Relaxed structures from a DFT study of O on N's site at the threading mixed (a+c) dislocation in GaN (P63mc)

They can include metastable forms and reference structures, such as a clean host or a free molecule. Learned potentials proposed many of the starting structures, and made any amorphous part.

The defect in the dipole's cell (Ga336N335O, charge +1), relaxed in r2SCAN:
672
Lattice="19.2073 -19.3712 2.4399 18.9034 19.3712 -3.2153 0 0 10.3674" pbc="T T T"
N 21.715 9.213 -1.772
N 16.969 11.987 -1.839
N 23.344 11.994 -1.789
N 15.516 14.833 -1.759
N 20.181 11.981 -1.744
N 18.751 14.764 -1.633
N 21.936 14.761 -1.624
Ga 28.04 7.449 -1.516
Ga 13.687 10.142 -1.519
Ga 15.299 7.28 -1.369
Ga 26.452 10.163 -1.375
N 20.641 17.536 -1.415
N 17.466 17.568 -1.413
Ga 16.905 10.108 -1.254
Ga 15.365 12.934 -1.272
Ga 24.913 7.425 -1.206
Ga 23.305 10.157 -1.177
Ga 24.945 12.916 -1.183
Ga 26.617 4.717 -1.136
Ga 18.551 7.344 -1.133
Ga 21.76 7.386 -1.084
Ga 20.124 10.128 -1.138
Ga 18.593 12.893 -1.104
Ga 21.787 12.906 -1.079
Ga 17.191 15.698 -0.962
Ga 20.333 4.611 -0.914
Ga 23.508 4.647 -0.945
Ga 20.383 15.673 -0.919
Ga 28.593 2.088 -0.804
Ga 25.453 1.915 -0.708
Ga 19.101 18.454 -0.693
Ga 35.349 0.982 -0.613
Ga 32.207 1.256 -0.608
Ga 19.136 1.822 -0.628
Ga 22.295 1.867 -0.642
Ga 30.316 -0.523 -0.509
Ga 27.351 -0.809 -0.37
N 32.563 4.777 -0.386
Ga 24.204 -0.883 -0.344
N 7.082 4.646 -0.276
Ga 12.849 0.539 -0.126
Ga 34.167 3.784 -0.117
N 10.355 4.58 -0.106
N 8.862 7.403 -0.058
Ga 9.884 0.843 0.034
Ga 6.737 0.915 0.044
Ga 3.576 0.923 0.059
N 10.524 10.216 0.113
Ga 29.477 -3.546 0.193
N 12.119 7.328 0.232
N 31.388 -4.418 0.269
Ga 16.784 -3.801 0.308
Ga 5.447 3.699 0.267
Ga 8.655 3.667 0.336
N 29.548 4.8 0.255
N 13.719 4.409 0.41
N 27.977 7.472 0.424
Ga 7.209 6.472 0.457
N 13.727 10.172 0.451
Ga 11.927 3.575 0.562
Ga 10.426 6.414 0.648
N 15.331 7.28 0.603
N 26.405 10.185 0.569
N 12.199 -4.773 0.719
Ga 31.184 4.091 0.706
N 24.89 7.419 0.74
N 16.922 10.118 0.71
N 15.385 12.958 0.693
Ga 15.393 -6.59 0.824
Ga 31.284 -6.341 0.819
N 26.591 4.691 0.805
N 18.567 7.328 0.829
N 20.119 10.134 0.819
N 23.28 10.168 0.773
N 24.897 12.948 0.765
N 10.641 -7.438 0.877
N 17.127 4.503 0.929
Ga 29.603 6.609 0.873
N 21.76 7.374 0.869
Ga 12.079 9.202 0.886
N 18.581 12.914 0.854
N 21.756 12.929 0.874
N 33.492 -1.669 1.043
N 20.36 4.58 1.045
N 23.519 4.623 1.006
Ga 13.673 6.286 1.028
N 17.152 15.723 0.997
N 20.337 15.705 1.036
N 28.647 2.011 1.144
Ga 28.018 9.276 1.054
Ga 13.715 12.03 1.121
N 7.552 -7.388 1.233
Ga 13.841 -4.065 1.178
N 25.488 1.878 1.249
Ga 15.286 9.163 1.209
Ga 12.274 -6.585 1.327
N 9.226 -4.666 1.264
Ga 33.169 -3.544 1.318
N 35.363 1.024 1.345
N 32.242 1.324 1.33
N 19.163 1.779 1.33
N 22.326 1.833 1.314
Ga 26.5 6.535 1.306
Ga 24.881 9.25 1.339
N 19.051 18.493 1.26
N 30.289 -0.535 1.413
N 16.008 1.638 1.351
Ga 28.189 3.84 1.395
Ga 16.956 6.395 1.411
Ga 18.519 9.193 1.416
Ga 16.952 11.97 1.378
Ga 23.347 11.992 1.445
Ga 15.491 14.786 1.449
Ga 10.691 -9.24 1.492
N 6.166 -4.607 1.498
Ga 23.371 6.48 1.515
Ga 21.722 9.223 1.459
Ga 20.17 11.973 1.483
N 11.202 -1.984 1.561
N 21.07 -0.965 1.649
N 24.228 -0.922 1.609
N 27.355 -0.842 1.574
Ga 15.602 3.509 1.587
Ga 20.192 6.448 1.55
Ga 18.728 14.74 1.587
Ga 21.917 14.746 1.605
N 8.062 -1.848 1.685
N 14.76 -1.363 1.7
N 17.896 -1.058 1.715
Ga 18.808 3.65 1.742
Ga 25.131 3.738 1.67
Ga 9.166 -6.504 1.776
Ga 10.831 -3.822 1.845
N 4.903 -1.83 1.766
Ga 35.157 -0.854 1.773
N 12.83 0.571 1.803
Ga 21.994 3.698 1.762
N 34.141 3.861 1.816
Ga 17.444 17.537 1.809
Ga 20.615 17.514 1.812
N 23.012 -3.71 1.923
N 26.204 -3.671 1.94
Ga 32.102 -0.587 1.893
N 19.861 -3.751 2.007
N 3.6 0.945 2.014
N 6.761 0.943 1.998
N 9.899 0.886 1.985
Ga 23.96 0.954 2.028
Ga 27.146 1.045 1.961
Ga 30.362 1.489 2.015
N 23.072 -14.722 2.126
Ga 7.772 -3.707 2.135
N 29.428 -3.531 2.115
Ga 17.665 0.828 2.099
Ga 20.798 0.91 2.068
Ga 33.853 2.01 2.133
N 19.902 -14.721 2.194
N 21.616 -6.489 2.176
N 24.809 -6.46 2.153
N 16.763 -3.883 2.245
Ga 14.651 0.577 2.248
N 5.472 3.724 2.225
N 21.629 -11.98 2.268
N 24.828 -11.965 2.252
N 23.266 -9.225 2.253
N 26.485 -9.194 2.316
N 28.053 -6.401 2.303
Ga 4.643 -3.69 2.261
Ga 25.859 -1.785 2.34
Ga 29.017 -1.651 2.305
N 8.687 3.704 2.298
N 16.781 -14.66 2.385
N 18.472 -11.971 2.428
N 20.089 -9.249 2.352
N 18.467 -6.541 2.362
Ga 19.544 -1.885 2.428
Ga 22.699 -1.838 2.363
Ga 12.878 -1.402 2.403
Ga 9.709 -1.001 2.386
N 7.234 6.494 2.417
Ga 19.619 -18.447 2.538
Ga 16.385 -2.037 2.526
Ga 3.359 -0.92 2.499
Ga 6.528 -0.928 2.456
N 11.962 3.602 2.522
N 31.061 3.75 2.517
N 16.933 -9.259 2.611
Ga 24.638 -4.584 2.637
N 10.463 6.437 2.614
Ga 21.479 -15.681 2.729
N 15.332 -11.94 2.745
Ga 21.473 -4.624 2.673
Ga 27.877 -4.493 2.729
Ga 11.565 1.702 2.717
Ga 8.388 1.821 2.729
Ga 2.053 1.85 2.742
Ga 5.218 1.854 2.717
Ga 18.34 -15.673 2.843
Ga 23.228 -7.372 2.831
N 15.335 -6.561 2.763
N 31.354 -6.313 2.774
Ga 18.377 -4.686 2.847
N 29.543 6.539 2.811
Ga 20.061 -12.918 2.94
Ga 23.222 -12.905 2.853
Ga 21.692 -10.154 2.932
Ga 24.87 -10.123 2.907
Ga 20.081 -7.412 2.941
Ga 26.431 -7.324 2.886
Ga 7.101 4.618 2.946
Ga 32.669 4.68 2.864
N 12.112 9.207 2.859
Ga 28.079 -10.11 3.041
N 13.783 -9.242 3.003
N 13.722 -3.777 2.995
N 13.731 6.303 3.006
N 27.969 9.243 2.994
Ga 18.548 -10.164 3.112
Ga 10.359 4.534 3.106
N 13.707 12.083 3.091
Ga 16.937 -12.886 3.174
N 12.201 -11.897 3.192
Ga 16.962 -7.442 3.226
Ga 29.663 -7.275 3.164
N 26.446 6.488 3.25
Ga 8.849 7.384 3.159
N 15.306 9.175 3.18
N 12.212 -6.527 3.267
Ga 15.311 -4.723 3.32
N 33.143 -3.552 3.268
N 28.093 3.743 3.334
N 24.852 9.232 3.285
Ga 10.483 10.2 3.325
N 16.959 11.994 3.345
Ga 15.409 -10.145 3.44
N 10.635 -9.207 3.433
N 16.977 6.38 3.376
Ga 12.077 7.299 3.441
N 18.527 9.194 3.377
N 21.713 9.214 3.412
N 20.177 11.983 3.44
N 23.342 11.994 3.395
N 15.49 14.839 3.42
Ga 31.444 -4.479 3.465
N 15.534 3.522 3.524
Ga 29.694 4.747 3.498
N 20.179 6.426 3.507
N 23.337 6.448 3.465
N 18.745 14.765 3.548
Ga 13.828 -12.802 3.587
N 25.065 3.684 3.616
Ga 13.752 4.416 3.644
N 21.933 14.761 3.559
Ga 13.836 -7.446 3.663
N 9.104 -6.462 3.719
N 35.113 -0.821 3.723
N 18.764 3.621 3.7
N 21.943 3.656 3.715
Ga 28.04 7.45 3.667
Ga 13.677 10.161 3.651
N 10.734 -3.737 3.781
N 32.08 -0.583 3.827
Ga 15.295 7.285 3.812
Ga 26.452 10.164 3.808
N 20.639 17.536 3.768
N 17.462 17.571 3.768
Ga 12.263 -10.107 3.862
N 27.078 0.987 3.922
Ga 16.9 10.112 3.927
Ga 15.35 12.941 3.906
Ga 12.348 -4.727 3.965
N 17.615 0.788 4.048
N 20.744 0.861 4.021
N 23.897 0.9 3.984
N 30.29 1.353 3.953
Ga 26.615 4.72 4.047
Ga 18.549 7.347 4.05
Ga 24.912 7.426 3.978
Ga 20.122 10.13 4.045
Ga 23.304 10.158 4.006
Ga 24.944 12.916 4
Ga 10.707 -7.416 4.122
N 7.703 -3.657 4.08
N 33.842 2.085 4.082
Ga 17.08 4.553 4.142
Ga 21.758 7.387 4.099
Ga 18.589 12.895 4.078
Ga 21.786 12.906 4.105
N 4.586 -3.65 4.212
N 14.613 0.55 4.18
Ga 23.505 4.65 4.238
Ga 17.188 15.702 4.212
N 22.647 -1.89 4.317
N 25.809 -1.841 4.296
N 28.946 -1.727 4.266
Ga 33.471 -1.723 4.255
N 12.822 -1.325 4.339
N 9.648 -0.948 4.345
Ga 20.332 4.612 4.269
Ga 20.381 15.673 4.263
N 19.492 -1.94 4.382
N 6.467 -0.88 4.411
Ga 28.588 2.095 4.375
N 19.637 -18.421 4.493
Ga 7.579 -7.386 4.474
Ga 9.256 -4.69 4.508
N 16.381 -2.116 4.476
N 3.304 -0.88 4.453
Ga 22.291 1.868 4.541
Ga 25.446 1.922 4.471
Ga 19.099 18.455 4.489
N 21.422 -4.666 4.624
N 24.607 -4.62 4.596
Ga 35.343 0.977 4.568
Ga 32.204 1.259 4.57
Ga 15.982 1.712 4.573
Ga 19.133 1.823 4.555
N 21.496 -15.659 4.682
Ga 6.16 -4.622 4.734
N 27.855 -4.548 4.696
Ga 30.306 -0.503 4.677
N 11.5 1.788 4.675
N 2.002 1.89 4.695
N 5.172 1.895 4.672
N 8.347 1.871 4.685
N 18.343 -15.644 4.792
N 23.233 -12.888 4.807
N 23.209 -7.388 4.786
N 18.3 -4.744 4.792
Ga 11.149 -2.071 4.794
Ga 24.194 -0.882 4.836
Ga 27.318 -0.782 4.806
N 32.569 4.783 4.798
N 20.054 -12.902 4.89
N 21.679 -10.151 4.883
N 24.879 -10.118 4.865
N 20.037 -7.433 4.888
N 26.439 -7.337 4.851
Ga 8.03 -1.881 4.912
Ga 14.73 -1.284 4.938
Ga 17.873 -0.997 4.937
Ga 21.041 -0.925 4.875
N 7.082 4.648 4.908
N 28.109 -10.104 5.007
Ga 4.875 -1.852 4.995
N 16.907 -12.865 5.116
N 18.513 -10.165 5.057
N 29.707 -7.277 5.137
Ga 22.98 -3.675 5.149
Ga 12.848 0.539 5.058
Ga 34.169 3.784 5.067
N 10.354 4.581 5.077
N 8.864 7.408 5.127
N 16.894 -7.474 5.169
Ga 19.844 -3.711 5.24
Ga 26.162 -3.624 5.162
Ga 29.373 -3.471 5.241
Ga 9.883 0.843 5.217
Ga 3.575 0.922 5.243
Ga 6.736 0.915 5.228
Ga 18.102 -17.505 5.254
N 15.194 -4.815 5.257
N 10.528 10.232 5.299
Ga 19.955 -14.755 5.429
Ga 23.108 -14.748 5.356
N 15.354 -10.164 5.381
Ga 21.611 -6.463 5.408
Ga 24.785 -6.429 5.378
N 31.205 -4.353 5.38
N 29.547 4.806 5.437
N 12.118 7.33 5.415
N 13.759 -12.85 5.527
Ga 21.659 -11.99 5.501
Ga 24.837 -11.974 5.478
Ga 23.269 -9.215 5.483
Ga 26.468 -9.187 5.536
Ga 28.006 -6.364 5.516
Ga 16.782 -3.801 5.492
Ga 5.447 3.7 5.451
Ga 8.655 3.667 5.519
Ga 16.857 -14.709 5.625
Ga 20.114 -9.24 5.589
N 13.761 -7.482 5.602
Ga 18.487 -6.512 5.603
N 13.717 4.41 5.592
Ga 7.21 6.475 5.64
N 27.977 7.473 5.608
N 13.735 10.157 5.626
Ga 18.523 -11.988 5.667
Ga 11.926 3.575 5.746
N 12.201 -10.139 5.801
Ga 10.426 6.415 5.831
N 15.332 7.275 5.785
N 26.406 10.185 5.752
Ga 16.98 -9.269 5.853
Ga 31.255 -6.267 5.945
N 12.198 -4.773 5.903
Ga 31.185 4.1 5.881
N 24.89 7.419 5.923
N 16.924 10.115 5.893
N 24.898 12.948 5.949
N 15.397 12.96 5.879
Ga 15.397 -11.975 5.987
Ga 15.393 -6.589 6.008
N 26.59 4.693 5.989
N 18.567 7.327 6.012
N 20.12 10.133 6.002
N 23.28 10.167 5.956
N 18.588 12.915 6.038
N 10.641 -7.438 6.061
N 17.127 4.502 6.112
Ga 29.603 6.613 6.057
N 21.759 7.375 6.053
Ga 12.079 9.201 6.069
N 21.759 12.929 6.058
Ga 13.841 -9.271 6.247
N 33.484 -1.654 6.219
N 20.359 4.58 6.228
N 23.516 4.626 6.189
Ga 13.672 6.285 6.212
Ga 28.018 9.277 6.238
N 17.194 15.731 6.173
N 20.35 15.707 6.218
N 28.648 2.015 6.326
Ga 13.752 11.983 6.305
Ga 12.27 -11.933 6.435
N 7.552 -7.387 6.417
N 9.226 -4.665 6.448
Ga 13.841 -4.064 6.362
N 25.478 1.888 6.429
Ga 15.294 9.151 6.394
N 19.06 18.496 6.443
Ga 12.273 -6.584 6.511
Ga 33.171 -3.516 6.496
N 35.362 1.025 6.527
N 32.24 1.324 6.511
N 16.007 1.637 6.534
N 19.162 1.779 6.514
N 22.323 1.835 6.498
Ga 26.5 6.537 6.49
Ga 24.882 9.25 6.522
N 30.291 -0.544 6.597
Ga 28.19 3.845 6.576
Ga 16.957 6.392 6.595
Ga 18.522 9.19 6.6
Ga 21.723 9.223 6.643
Ga 16.965 11.963 6.563
Ga 23.349 11.991 6.629
Ga 15.578 14.783 6.647
Ga 10.691 -9.24 6.676
N 6.165 -4.607 6.682
N 11.201 -1.984 6.744
Ga 20.192 6.447 6.734
Ga 23.37 6.482 6.699
Ga 20.175 11.971 6.667
N 21.064 -0.964 6.832
N 24.213 -0.917 6.791
N 27.309 -0.804 6.752
Ga 15.604 3.507 6.773
Ga 18.753 14.739 6.774
Ga 21.926 14.745 6.789
N 4.902 -1.83 6.95
N 8.061 -1.847 6.868
N 14.759 -1.364 6.884
N 17.893 -1.058 6.899
Ga 18.808 3.65 6.926
Ga 21.992 3.699 6.946
Ga 25.128 3.744 6.855
Ga 9.165 -6.504 6.959
Ga 10.83 -3.822 7.029
Ga 35.156 -0.85 6.954
N 12.83 0.571 6.987
N 34.139 3.859 7
Ga 17.46 17.542 6.997
Ga 20.622 17.516 6.996
N 22.998 -3.708 7.106
N 26.163 -3.659 7.125
O 29.109 -3.391 7.107
Ga 32.099 -0.581 7.082
N 18.049 -17.459 7.207
N 19.856 -3.751 7.191
N 3.599 0.945 7.198
N 6.761 0.943 7.182
N 9.898 0.886 7.169
Ga 23.955 0.959 7.212
Ga 27.131 1.075 7.151
Ga 30.375 1.532 7.208
N 23.072 -14.721 7.31
N 24.809 -6.455 7.337
Ga 7.771 -3.707 7.318
Ga 17.664 0.828 7.283
Ga 20.796 0.911 7.252
Ga 33.852 2.008 7.316
N 19.901 -14.721 7.378
N 24.83 -11.962 7.436
N 23.267 -9.224 7.437
N 21.616 -6.489 7.36
N 16.761 -3.884 7.429
Ga 4.642 -3.69 7.444
Ga 14.651 0.576 7.431
N 5.472 3.724 7.409
N 21.63 -11.98 7.452
N 20.09 -9.249 7.536
N 26.491 -9.185 7.499
N 18.467 -6.541 7.546
N 28.064 -6.362 7.486
Ga 22.691 -1.836 7.548
Ga 25.836 -1.772 7.527
Ga 28.955 -1.545 7.48
N 8.687 3.704 7.482
N 16.782 -14.66 7.568
N 18.473 -11.971 7.612
Ga 19.54 -1.885 7.612
Ga 12.877 -1.402 7.587
Ga 9.708 -1.001 7.569
Ga 6.527 -0.928 7.639
N 7.234 6.495 7.6
Ga 19.616 -18.449 7.721
Ga 16.383 -2.038 7.71
Ga 3.359 -0.92 7.683
N 11.961 3.601 7.705
N 31.056 3.74 7.692
N 16.933 -9.259 7.795
Ga 24.613 -4.581 7.825
N 10.463 6.436 7.798
Ga 21.479 -15.681 7.913
N 15.334 -11.938 7.929
N 15.335 -6.562 7.947
N 31.387 -6.301 7.938
Ga 21.466 -4.624 7.858
Ga 27.788 -4.483 7.923
Ga 11.564 1.701 7.9
Ga 8.388 1.821 7.913
Ga 2.053 1.85 7.925
Ga 5.218 1.854 7.901
Ga 18.339 -15.674 8.026
Ga 23.224 -12.904 8.037
Ga 23.228 -7.372 8.015
Ga 18.375 -4.687 8.031
Ga 32.666 4.673 8.047
N 29.543 6.535 7.995
N 12.118 9.202 8.041
Ga 20.062 -12.918 8.124
Ga 21.693 -10.153 8.116
Ga 24.873 -10.119 8.091
Ga 20.08 -7.413 8.124
Ga 26.436 -7.317 8.067
Ga 7.101 4.618 8.129
Ga 28.083 -10.104 8.225
N 13.784 -9.241 8.187
N 13.722 -3.778 8.18
N 13.733 6.3 8.19
N 27.969 9.242 8.178
Ga 18.548 -10.164 8.296
Ga 29.68 -7.255 8.348
Ga 10.36 4.533 8.29
Ga 8.849 7.383 8.342
N 13.732 12.053 8.274
Ga 16.937 -12.886 8.358
N 12.202 -11.895 8.376
Ga 16.962 -7.443 8.41
N 26.446 6.486 8.433
N 15.314 9.165 8.364
N 12.212 -6.527 8.45
Ga 15.31 -4.723 8.504
N 33.239 -3.534 8.451
N 28.093 3.738 8.517
N 24.853 9.231 8.469
Ga 10.487 10.192 8.509
Ga 15.41 -10.144 8.624
N 10.635 -9.207 8.617
N 16.98 6.377 8.56
N 23.338 6.447 8.649
Ga 12.078 7.295 8.625
N 18.531 9.191 8.561
N 15.536 3.521 8.709
Ga 29.692 4.744 8.684
N 20.181 6.424 8.691
Ga 13.83 -12.799 8.771
Ga 13.836 -7.446 8.846
Ga 31.798 -4.673 8.84
N 25.068 3.68 8.802
Ga 13.754 4.415 8.829
N 9.105 -6.462 8.902
N 35.13 -0.816 8.906
N 18.766 3.62 8.884
N 21.945 3.655 8.899
Ga 12.264 -10.106 9.045
N 10.734 -3.737 8.964
N 32.095 -0.588 9.013
Ga 12.348 -4.727 9.149
N 27.088 0.977 9.112
N 30.296 1.346 9.139
N 17.617 0.788 9.232
N 20.747 0.86 9.205
N 23.902 0.899 9.168
Ga 10.708 -7.416 9.306
N 7.705 -3.656 9.264
N 33.844 2.084 9.265
Ga 17.083 4.551 9.327
N 4.591 -3.65 9.395
N 28.983 -1.773 9.418
N 14.614 0.549 9.364
N 22.655 -1.89 9.502
N 25.823 -1.841 9.482
Ga 33.499 -1.705 9.459
N 12.823 -1.325 9.523
N 9.649 -0.948 9.529
N 19.495 -1.94 9.566
N 3.308 -0.879 9.636
N 6.469 -0.88 9.595
N 19.636 -18.42 9.676
Ga 7.58 -7.385 9.658
Ga 9.257 -4.69 9.692
N 16.383 -2.116 9.66
N 21.429 -4.665 9.809
N 24.625 -4.617 9.784
Ga 15.984 1.71 9.757
N 21.496 -15.658 9.866
Ga 6.163 -4.622 9.918
N 27.919 -4.534 9.88
N 11.501 1.788 9.858
N 2.004 1.89 9.878
N 5.173 1.895 9.855
N 8.348 1.871 9.869
N 18.343 -15.644 9.975
N 23.234 -12.887 9.991
N 24.882 -10.116 10.048
N 23.214 -7.386 9.969
N 26.449 -7.333 10.031
N 18.303 -4.744 9.976
Ga 11.149 -2.071 9.978
N 20.054 -12.902 10.073
N 21.68 -10.15 10.067
N 20.038 -7.432 10.071
Ga 8.032 -1.881 10.095
Ga 14.731 -1.284 10.122
Ga 17.875 -0.997 10.122
Ga 21.046 -0.926 10.06
N 18.513 -10.165 10.24
N 28.111 -10.104 10.19
Ga 4.878 -1.852 10.179
N 16.906 -12.866 10.3
N 29.727 -7.276 10.318
Ga 22.99 -3.675 10.336
Ga 18.101 -17.504 10.437
N 16.895 -7.475 10.352
N 15.195 -4.815 10.441
Ga 19.848 -3.711 10.425
Ga 26.187 -3.621 10.355
Ga 23.108 -14.748 10.539
Ga 19.954 -14.754 10.612
N 15.353 -10.166 10.565
Ga 21.614 -6.462 10.592
Ga 24.791 -6.429 10.563
N 13.757 -12.855 10.711
Ga 21.659 -11.99 10.685
Ga 24.838 -11.973 10.661
Ga 23.271 -9.214 10.667
Ga 26.471 -9.186 10.722
Ga 28.019 -6.373 10.708
Ga 16.856 -14.709 10.809
Ga 20.114 -9.24 10.772
N 13.761 -7.482 10.786
Ga 18.488 -6.513 10.787
Ga 18.523 -11.988 10.851
N 12.201 -10.14 10.984
Ga 16.979 -9.27 11.037
Ga 15.396 -11.978 11.171
Ga 13.841 -9.272 11.431
Ga 12.27 -11.935 11.619
N 18.053 -17.457 12.39
